Relaxed structures: Ca2TiIr3

One point defect at a time was put into Ca2TiIr3: Ti vacancy; Ca-on-Ir antisite. The perfect cell has 36 atoms. Its lattice was held, and the atoms relaxed.

Ca2TiIr3 (P63/mmc), relaxed in r2SCAN:
{"group": "P6_3/mmc", "cell": {"a": 5.606, "c": 7.969}, "sites": [["Ca", "4f", "1/3", "2/3", 0.5684], ["Ir", "6h", 0.1716, 0.3433, 0.25], ["Ti", "2a", 0, 0, 0]]}

A neutral Ti vacancy in Ca2TiIr3 (P63/mmc), 36-atom cell, relaxed in r2SCAN:
{"group": "R-3", "cell": {"a": 9.711, "c": 23.908}, "sites": [["Ca", "18f", 0.001, 0.331, 0.8557], ["Ca", "18f", 0.0012, 0.3225, 0.9777], ["Ir", "18f", 0.0001, 0.1614, 0.0873], ["Ir", "18f", 0.0026, 0.1752, 0.4169], ["Ir", "18f", 0.0027, 0.8251, 0.2526], ["Ti", "3b", 0, 0, 0.5], ["Ti", "6c", 0, 0, 0.1758], ["Ti", "6c", 0, 0, 0.3358]]}

A neutral Ti vacancy in Ca2TiIr3 (P63/mmc), 36-atom cell, relaxed in PBEsol:
{"group": "R-3", "cell": {"a": 9.605, "c": 23.944}, "sites": [["Ca", "18f", 0.0009, 0.3315, 0.8559], ["Ca", "18f", 0.0011, 0.3231, 0.9776], ["Ir", "18f", 0.0004, 0.1625, 0.0869], ["Ir", "18f", 0.0019, 0.1747, 0.4169], ["Ir", "18f", 0.0023, 0.8256, 0.2523], ["Ti", "3b", 0, 0, 0.5], ["Ti", "6c", 0, 0, 0.1746], ["Ti", "6c", 0, 0, 0.3354]]}

A neutral Ca-on-Ir antisite in Ca2TiIr3 (P63/mmc), 36-atom cell, relaxed in r2SCAN:
{"group": "C2", "cell": {"a": 16.819, "b": 9.711, "c": 9.744, "beta": 125.13}, "sites": [["Ca", "2b", 0, 0.7569, 0.5], ["Ca", "4c", 0.0608, 0.4159, 0.1804], ["Ca", "4c", 0.0621, 0.2509, 0.6873], ["Ca", "4c", 0.1096, 0.7484, 0.3119], ["Ca", "4c", 0.1099, 0.9268, 0.8322], ["Ca", "4c", 0.2276, 0.9173, 0.186], ["Ca", "4c", 0.2337, 0.748, 0.6827], ["Ir", "2a", 0, 0.9109, 0], ["Ir", "4c", 0.0776, 0.0149, 0.4997], ["Ir", "4c", 0.0803, 0.6684, 0.9984], ["Ir", "4c", 0.0836, 0.496, 0.4991], ["Ir", "4c", 0.0854, 0.168, 0.0026], ["Ir", "4c", 0.1656, 0.258, 0.4999], ["Ir", "4c", 0.1703, 0.4063, 0.0081], ["Ir", "4c", 0.2491, 0.4984, 0.4997], ["Ir", "4c", 0.2494, 0.1707, 0.0042], ["Ti", "4c", 0.0838, 0.0812, 0.2491], ["Ti", "4c", 0.0915, 0.5617, 0.7745], ["Ti", "4c", 0.2482, 0.5851, 0.2458]]}

A neutral Ca-on-Ir antisite in Ca2TiIr3 (P63/mmc), 36-atom cell, relaxed in PBEsol:
{"group": "C2", "cell": {"a": 16.636, "b": 9.605, "c": 9.719, "beta": 124.79}, "sites": [["Ca", "2a", 0, 0.5907, 0], ["Ca", "4c", 0.0607, 0.2492, 0.68], ["Ca", "4c", 0.062, 0.0839, 0.1868], ["Ca", "4c", 0.1096, 0.582, 0.8127], ["Ca", "4c", 0.1099, 0.7594, 0.3314], ["Ca", "4c", 0.2273, 0.7504, 0.685], ["Ca", "4c", 0.2333, 0.5817, 0.1827], ["Ir", "2b", 0, 0.7442, 0.5], ["Ir", "4c", 0.0783, 0.8481, 0.9998], ["Ir", "4c", 0.0805, 0.502, 0.4984], ["Ir", "4c", 0.0838, 0.3288, 0.9992], ["Ir", "4c", 0.0854, 0.0013, 0.5024], ["Ir", "4c", 0.1655, 0.0911, 0.9999], ["Ir", "4c", 0.1698, 0.2403, 0.5073], ["Ir", "4c", 0.2488, 0.3322, 0.9997], ["Ir", "4c", 0.2494, 0.0036, 0.504], ["Ti", "4c", 0.0838, 0.9147, 0.7488], ["Ti", "4c", 0.0906, 0.3956, 0.2719], ["Ti", "4c", 0.248, 0.4183, 0.7457]]}
